Relaxed surfaces of Lu2SI2 (P-3m1)

Miller indices refer to the conventional cell with roughly a = 4.0 Å, c = 10.2 Å. A slab's termination, or an adsorbate's site, needn't be the most stable one. Unless it was free, the lattice is the bulk crystal's, which may come from another functional.

A (0001) slab (4 I, 4 Lu and 2 S atoms), relaxed in r2SCAN+rVV10:
10
Lattice="3.9619 0 0 -1.9809 3.4311 0 0 0 32.108" pbc="T T F"
I 0 2.287 7.617
Lu 1.981 1.144 9.619
S 0 0 10.953
Lu 0 2.287 12.289
I 1.981 1.144 14.29
I 0 2.287 17.818
Lu 1.981 1.144 19.819
S 0 0 21.155
Lu 0 2.287 22.489
I 1.981 1.144 24.491

A (10-12) slab (12 I, 12 Lu and 6 S atoms), relaxed in r2SCAN+rVV10:
30
Lattice="3.9619 0 0 0 12.2874 0 0 0 36.9936" pbc="T T F"
I 1.981 6.218 7.746
Lu 0 5.939 9.935
I 0 3.066 10.372
S 1.981 6.595 11.498
Lu 1.981 4.073 12.534
Lu 0 6.795 13.204
I 1.981 1.114 13.303
S 0 4.464 14.245
I 1.981 8.112 15.037
Lu 0 2.14 15.391
Lu 1.981 5.057 15.875
I 0 11.518 16.211
S 1.981 2.693 17.055
I 0 6.116 17.911
Lu 1.981 0.328 18.245
Lu 0 3.169 18.748
I 1.981 9.669 19.083
S 0 0.804 19.938
I 1.981 4.266 20.783
Lu 0 10.728 21.119
Lu 1.981 1.357 21.602
I 0 7.673 21.957
S 1.981 11.32 22.748
I 0 2.383 23.691
Lu 1.981 8.99 23.789
Lu 0 11.712 24.459
S 0 9.19 25.496
I 1.981 0.431 26.622
Lu 1.981 9.846 27.059
I 0 9.567 29.248

A (02-23) slab (14 I, 14 Lu and 7 S atoms), relaxed in r2SCAN+rVV10:
35
Lattice="3.9619 0 0 -1.9809 22.8368 0 0 0 25.5033" pbc="T T F"
I 1.981 7.353 6.686
Lu 0 9.201 7.913
S 1.981 10.888 8.092
I 1.981 14.725 8.522
I 1.981 19.154 8.666
Lu 0 12.47 8.785
Lu 0 21.105 9.719
S 1.981 22.803 9.754
I 0 3.858 9.891
Lu 1.981 1.618 10.257
I 0 8.165 10.61
Lu 1.981 10.528 10.797
S 0 12.203 11.332
Lu 1.981 13.922 11.584
I 0 16.223 11.739
I 0 20.328 12.507
Lu 1.981 22.669 12.491
S 1.981 1.546 12.752
Lu 0 3.261 13.012
I 1.981 5.601 12.996
I 1.981 9.707 13.764
Lu 0 12.008 13.919
S 1.981 13.727 14.172
Lu 0 15.402 14.707
I 1.981 17.765 14.893
Lu 1.981 1.475 15.247
I 1.981 22.071 15.612
S 0 3.127 15.749
Lu 1.981 4.824 15.784
Lu 1.981 13.46 16.719
I 0 6.776 16.837
I 0 11.205 16.981
S 0 15.042 17.412
Lu 1.981 16.729 17.591
I 0 18.577 18.818

A (02-21) slab (14 I, 14 Lu and 7 S atoms), relaxed in r2SCAN+rVV10:
35
Lattice="3.9619 0 0 -1.9809 20.6722 0 0 0 28.7939" pbc="T T F"
I 1.981 8.193 6.786
Lu 0 9.469 8.594
I 0 18.049 8.929
S 1.981 11.008 9.308
Lu 0 12.28 10.475
Lu 1.981 19.586 10.526
I 0 7.599 10.815
I 1.981 14.493 10.949
S 1.981 0.522 11.061
Lu 1.981 9.793 11.746
Lu 0 1.944 12.035
I 1.981 4.187 12.362
S 0 11.201 12.801
I 1.981 18.022 12.964
Lu 1.981 12.743 13.592
Lu 0 20.255 13.634
I 1.981 8.093 14.291
S 0 1.139 14.397
I 0 14.857 14.503
Lu 1.981 2.695 15.16
Lu 0 10.207 15.202
I 0 4.928 15.83
S 1.981 11.749 15.992
I 0 18.763 16.432
Lu 0 0.334 16.759
Lu 0 13.157 17.048
S 1.981 1.756 17.732
I 0 8.457 17.845
I 1.981 15.351 17.979
Lu 0 3.365 18.268
Lu 1.981 10.67 18.319
S 0 11.943 19.486
I 1.981 4.901 19.865
Lu 1.981 13.481 20.2
I 0 14.757 22.008

A (02-21) slab (20 I, 20 Lu and 10 S atoms), relaxed in r2SCAN+rVV10:
50
Lattice="3.9619 0 0 -1.9809 20.6722 0 0 0 33.8691" pbc="T T F"
I 1.981 8.022 6.822
Lu 0 9.329 8.606
I 0 18.38 8.737
S 1.981 10.864 9.315
Lu 0 12.174 10.423
Lu 1.981 19.826 10.417
I 0 7.52 10.879
I 1.981 14.393 10.854
S 1.981 0.717 11.073
Lu 1.981 9.725 11.793
Lu 0 2.041 12.168
I 1.981 4.26 12.616
I 1.981 18.092 12.732
S 0 11.177 12.767
Lu 1.981 12.713 13.566
Lu 0 20.306 13.582
I 0 14.879 14.324
I 1.981 8.073 14.353
S 0 1.104 14.535
Lu 0 10.235 15.175
Lu 1.981 2.641 15.337
S 1.981 11.763 16.046
I 0 4.816 16.085
I 0 18.685 16.147
Lu 0 0.178 16.947
Lu 0 13.29 16.922
I 1.981 15.455 17.722
S 1.981 1.705 17.823
I 0 8.652 17.784
Lu 1.981 10.828 18.532
Lu 0 3.233 18.694
S 0 12.364 19.334
I 1.981 5.395 19.517
I 1.981 19.262 19.545
Lu 1.981 0.755 20.303
Lu 1.981 13.834 20.287
S 0 2.291 21.102
I 0 16.048 21.137
I 1.981 9.208 21.253
Lu 0 11.427 21.701
Lu 1.981 3.743 22.076
S 1.981 12.751 22.796
I 0 5.948 22.99
I 0 19.747 23.016
Lu 0 1.294 23.446
Lu 0 14.315 23.452
S 1.981 2.604 24.554
I 1.981 15.76 25.132
Lu 0 4.139 25.263
I 1.981 5.446 27.047

A (10-10) slab (10 I, 10 Lu and 5 S atoms), relaxed in r2SCAN+rVV10:
25
Lattice="3.9619 0 0 0 10.1927 0 0 0 33.5391" pbc="T T F"
I 1.981 8.044 7.035
Lu 0 9.04 9.008
S 1.981 0.242 9.965
I 0 6.88 10.948
Lu 0 1.336 11.281
I 1.981 3.435 12.111
Lu 1.981 8.898 12.22
S 0 10.165 13.43
Lu 1.981 1.35 14.487
I 1.981 6.848 14.467
I 0 3.362 15.602
Lu 0 8.837 15.647
S 1.981 0 16.77
Lu 0 1.356 17.893
I 0 6.831 17.937
I 1.981 3.345 19.072
Lu 1.981 8.843 19.052
S 0 0.027 20.109
Lu 1.981 1.295 21.319
I 1.981 6.758 21.428
Lu 0 8.856 22.258
I 0 3.313 22.591
S 1.981 9.951 23.574
Lu 0 1.153 24.531
I 1.981 2.149 26.504

A (01-16) slab (14 I, 14 Lu and 7 S atoms), relaxed in r2SCAN+rVV10:
35
Lattice="3.9619 0 0 0 22.9716 0 0 0 28.3267" pbc="T T F"
I 0 3.237 7.708
I 1.981 6.42 9.223
Lu 1.981 1.647 9.321
S 0 -0.001 9.811
Lu 0 4.585 10.594
I 0 9.539 10.635
Lu 1.981 21.554 10.739
I 0 19.345 10.948
S 1.981 3.076 11.428
Lu 1.981 7.699 12.015
I 1.981 12.645 12.014
Lu 0 1.466 12.111
S 0 6.111 12.758
Lu 0 10.799 13.404
I 0 15.778 13.422
I 1.981 22.52 13.472
Lu 1.981 4.547 13.558
S 1.981 9.224 14.163
Lu 1.981 13.902 14.769
I 0 2.671 14.905
Lu 0 7.65 14.923
I 1.981 18.9 14.854
S 0 12.338 15.568
Lu 0 16.983 16.216
I 1.981 5.804 16.313
Lu 1.981 10.75 16.312
S 1.981 15.373 16.898
I 0 22.075 17.379
Lu 1.981 19.866 17.588
I 0 8.91 17.692
Lu 0 13.864 17.733
S 0 18.45 18.516
Lu 1.981 16.802 19.006
I 1.981 12.029 19.104
I 0 15.212 20.619

A (01-11) slab (10 I, 10 Lu and 5 S atoms), relaxed in r2SCAN+rVV10:
25
Lattice="3.9619 0 0 -1.9809 10.7547 0 0 0 30.4533" pbc="T T F"
I 1.981 7.573 6.889
Lu 0 9.256 8.33
S 0 0.149 8.73
Lu 1.981 1.634 9.598
I 0 3.9 9.66
I 0 7.903 10.886
Lu 1.981 10.226 11.377
S 1.981 1.072 12.082
Lu 0 2.717 12.619
I 1.981 4.979 13.012
I 1.981 9.031 14.17
Lu 1.981 0.541 14.612
S 0 2.189 15.227
Lu 1.981 3.837 15.841
I 0 6.102 16.283
I 0 10.154 17.442
Lu 0 1.661 17.834
S 1.981 3.306 18.371
Lu 0 4.907 19.077
I 1.981 7.231 19.567
I 0 0.479 20.793
Lu 1.981 2.744 20.855
S 0 4.229 21.723
Lu 1.981 5.877 22.124
I 0 7.561 23.565

A (01-13) slab (12 I, 12 Lu and 6 S atoms), relaxed in r2SCAN+rVV10:
30
Lattice="3.9619 0 0 -1.9809 14.4859 0 0 0 28.8353" pbc="T T F"
I 0 3.865 7.491
S 0 0.09 8.336
I 1.981 10.757 8.28
Lu 1.981 1.814 8.459
Lu 0 12.925 8.749
I 1.981 6.357 10.003
Lu 0 4.159 10.659
S 1.981 2.449 10.935
Lu 0 0.69 11.001
I 0 12.896 11.635
I 0 8.829 12.366
Lu 1.981 6.625 13.066
S 0 4.874 13.208
Lu 1.981 3.138 13.44
I 0 0.909 14.033
I 1.981 11.282 14.803
Lu 0 9.052 15.395
S 1.981 7.317 15.627
Lu 0 5.565 15.77
I 1.981 3.361 16.47
I 0 13.78 17.2
Lu 1.981 11.5 17.834
S 0 9.741 17.901
Lu 1.981 8.031 18.176
I 0 5.833 18.833
Lu 0 13.751 20.087
Lu 0 10.377 20.376
S 1.981 12.1 20.499
I 0 1.433 20.555
I 1.981 8.325 21.345

A (01-12) slab (12 I, 12 Lu and 6 S atoms), relaxed in r2SCAN+rVV10:
30
Lattice="3.9619 0 0 0 12.2874 0 0 0 29.8817" pbc="T T F"
I 1.981 6.785 6.939
I 1.981 2.094 7.708
S 1.981 10.508 7.778
Lu 0 8.809 7.851
Lu 0 12.174 8.237
Lu 1.981 10.554 10.511
I 0 4.02 10.665
I 0 8.186 10.673
S 0 0.004 10.788
Lu 1.981 1.735 10.865
Lu 0 0.169 13.377
S 1.981 1.916 13.508
I 1.981 5.953 13.501
I 1.981 10.152 13.526
Lu 0 3.658 13.725
Lu 1.981 2.09 16.157
S 0 3.832 16.373
I 0 7.884 16.356
I 0 12.083 16.381
Lu 1.981 5.58 16.505
Lu 0 4.014 19.016
S 1.981 5.745 19.094
I 1.981 1.728 19.217
I 1.981 9.849 19.209
Lu 0 7.482 19.371
Lu 1.981 5.862 21.644
Lu 1.981 9.227 22.03
S 0 7.528 22.104
I 0 3.654 22.174
I 0 11.251 22.942

A (01-19) slab (20 I, 20 Lu and 10 S atoms), relaxed in r2SCAN+rVV10:
50
Lattice="3.9619 0 0 -1.9809 32.5184 0 0 0 29.824" pbc="T T F"
I 0 2.993 7.765
I 1.981 6.354 8.858
Lu 1.981 1.622 9.57
I 0 9.642 9.859
S 0 0.049 10.269
Lu 0 4.705 10.45
I 1.981 12.914 10.876
Lu 0 31.292 11.387
S 1.981 3.316 11.474
Lu 1.981 7.984 11.461
I 0 16.18 11.878
I 1.981 29.132 11.887
Lu 0 1.804 12.359
S 0 6.497 12.392
Lu 0 11.234 12.453
I 1.981 19.435 12.889
Lu 1.981 5.055 13.394
S 1.981 9.769 13.406
Lu 1.981 14.513 13.469
I 0 22.681 13.855
I 1.981 0.09 13.967
Lu 0 8.288 14.346
S 0 13.027 14.399
Lu 0 17.765 14.473
I 1.981 25.957 14.853
I 0 3.367 14.971
Lu 1.981 11.558 15.351
S 1.981 16.297 15.425
Lu 1.981 21.035 15.478
I 0 29.234 15.857
I 1.981 6.643 15.969
Lu 0 14.81 16.355
S 0 19.554 16.418
Lu 0 24.269 16.43
I 0 9.888 16.935
Lu 1.981 18.089 17.371
S 1.981 22.827 17.432
Lu 1.981 27.52 17.465
I 0 0.192 17.937
I 1.981 13.144 17.946
S 0 26.008 18.35
Lu 0 21.339 18.363
Lu 0 30.55 18.437
I 0 16.41 18.948
Lu 1.981 24.618 19.374
S 1.981 29.275 19.555
I 1.981 19.682 19.965
Lu 0 27.701 20.254
I 0 22.97 20.966
I 1.981 26.331 22.059

A (01-18) slab (18 I, 18 Lu and 9 S atoms), relaxed in r2SCAN+rVV10:
45
Lattice="3.9619 0 0 0 29.28 0 0 0 29.4604" pbc="T T F"
I 0 3.064 7.752
I 1.981 6.383 8.96
Lu 1.981 1.632 9.509
I 0 9.633 10.074
S 0 0.035 10.152
Lu 0 4.68 10.494
I 1.981 12.864 11.194
Lu 1.981 28.001 11.223
S 1.981 3.257 11.47
Lu 1.981 7.924 11.618
I 0 25.824 11.646
Lu 0 1.717 12.303
I 0 16.09 12.304
S 0 6.406 12.5
Lu 0 11.137 12.719
Lu 1.981 4.927 13.448
I 1.981 19.303 13.384
S 1.981 9.639 13.619
Lu 1.981 14.375 13.838
I 1.981 29.227 13.848
Lu 0 8.133 14.515
I 0 22.545 14.493
S 0 12.866 14.73
Lu 0 17.599 14.945
I 0 3.187 14.967
Lu 1.981 11.357 15.622
I 1.981 25.785 15.613
S 1.981 16.093 15.841
Lu 1.981 20.805 16.012
I 1.981 6.428 16.076
Lu 0 14.595 16.741
S 0 19.326 16.961
I 0 9.642 17.156
Lu 0 24.015 17.158
Lu 1.981 17.808 17.842
I 0 29.188 17.814
S 1.981 22.474 17.99
Lu 1.981 27.01 18.237
I 1.981 12.868 18.266
Lu 0 21.051 18.967
S 0 25.696 19.308
I 0 16.099 19.386
Lu 1.981 24.1 19.952
I 1.981 19.348 20.5
I 0 22.668 21.709

A (01-17) slab (16 I, 16 Lu and 8 S atoms), relaxed in r2SCAN+rVV10:
40
Lattice="3.9619 0 0 -1.9809 26.0909 0 0 0 28.9803" pbc="T T F"
I 0 3.152 7.724
I 1.981 6.412 9.078
Lu 1.981 1.647 9.418
S 0 0.023 9.989
I 0 9.604 10.326
Lu 0 4.647 10.537
Lu 0 24.753 11
I 1.981 22.56 11.333
S 1.981 3.184 11.451
I 1.981 12.783 11.58
Lu 1.981 7.835 11.801
Lu 0 1.606 12.211
S 0 6.28 12.614
I 0 15.955 12.789
Lu 0 10.996 13.031
Lu 1.981 4.767 13.503
I 0 25.86 13.679
S 1.981 9.468 13.878
I 1.981 19.15 14.04
Lu 1.981 14.191 14.282
Lu 0 7.918 14.699
I 0 2.959 14.94
S 0 12.641 15.103
I 0 22.34 15.302
Lu 0 17.342 15.478
Lu 1.981 11.113 15.949
I 1.981 6.154 16.192
S 1.981 15.829 16.366
Lu 1.981 20.503 16.769
Lu 0 14.274 17.179
I 0 9.326 17.4
S 0 18.925 17.529
I 1.981 25.64 17.647
Lu 0 23.446 17.98
Lu 1.981 17.462 18.443
I 1.981 12.504 18.655
S 1.981 22.086 18.991
Lu 0 20.462 19.562
I 0 15.697 19.903
I 1.981 18.957 21.256
